Relaxed point defects in TiV2C2 (Immm)

Each is one defect in a periodic cell, named by the atoms that it adds and removes. Nearby atoms may have rearranged, and its site needn't be the most stable one. Unless it was free, the lattice is the bulk crystal's, which may come from another functional.

N in place of one C atom (C31NTi16V32), relaxed in PBEsol:
80
Lattice="-5.9529 7.9831 0 -5.9529 -7.9831 0 5.9529 0 9.1146" pbc="T T T"
Ti -8.926 -3.987 0
Ti -5.95 -3.991 0
Ti -11.895 0.002 0.005
Ti -8.933 0.001 0.006
Ti -5.952 0.001 0.002
Ti -2.971 0.001 0.002
Ti -8.926 3.992 0
Ti -5.951 3.996 0
C -7.438 -3.99 1.508
C -4.462 -4 1.508
N -10.414 0.002 1.492
C -7.441 0.002 1.504
C -4.462 0.002 1.509
C -1.482 0.002 1.504
C -7.438 3.994 1.508
C -4.462 4.005 1.509
V -4.462 -5.994 1.723
V -7.438 -1.995 1.719
V -4.461 -1.999 1.718
V -1.485 -1.995 1.719
V -7.438 1.999 1.719
V -4.462 2.003 1.718
V -1.485 1.999 1.719
V -4.462 5.998 1.723
V -5.949 -3.993 2.841
V -2.974 -3.994 2.841
V -8.946 0.002 2.823
V -5.954 0.002 2.836
V -2.969 0.002 2.836
V 0.023 0.002 2.822
V -5.949 3.997 2.841
V -2.974 3.997 2.841
C -2.973 -5.988 3.054
C -5.95 -1.995 3.051
C -2.973 -1.995 3.051
C 0.003 -1.991 3.054
C -5.951 1.999 3.051
C -2.973 1.999 3.051
C 0.003 1.995 3.054
C -2.973 5.992 3.054
Ti -7.439 -1.981 4.558
Ti -4.462 -1.989 4.557
Ti -1.484 -1.982 4.558
Ti 1.492 -1.985 4.561
Ti -7.439 1.984 4.558
Ti -4.462 1.993 4.557
Ti -1.484 1.985 4.558
Ti 1.492 1.988 4.561
C -2.973 -5.987 6.067
C -5.951 -1.994 6.064
C -2.973 -1.994 6.064
C 0.002 -1.994 6.067
C -5.95 1.996 6.064
C -2.973 1.997 6.064
C 0.002 1.997 6.067
C -2.973 5.99 6.067
V -2.973 -3.99 6.275
V 0.003 -3.99 6.275
V -5.948 0.001 6.28
V -2.975 0.001 6.28
V 0.002 0.001 6.281
V 2.981 0.001 6.281
V -2.973 3.993 6.275
V 0.003 3.993 6.275
V -1.484 -5.986 7.4
V -4.462 -1.996 7.397
V -1.487 -1.995 7.399
V 1.491 -1.995 7.401
V -4.462 1.999 7.397
V -1.487 1.998 7.399
V 1.491 1.998 7.401
V -1.484 5.989 7.4
C -1.485 -3.99 7.608
C 1.491 -3.99 7.609
C -4.461 0.002 7.614
C -1.488 0.002 7.613
C 1.491 0.001 7.612
C 4.471 0.002 7.613
C -1.485 3.993 7.608
C 1.491 3.993 7.609
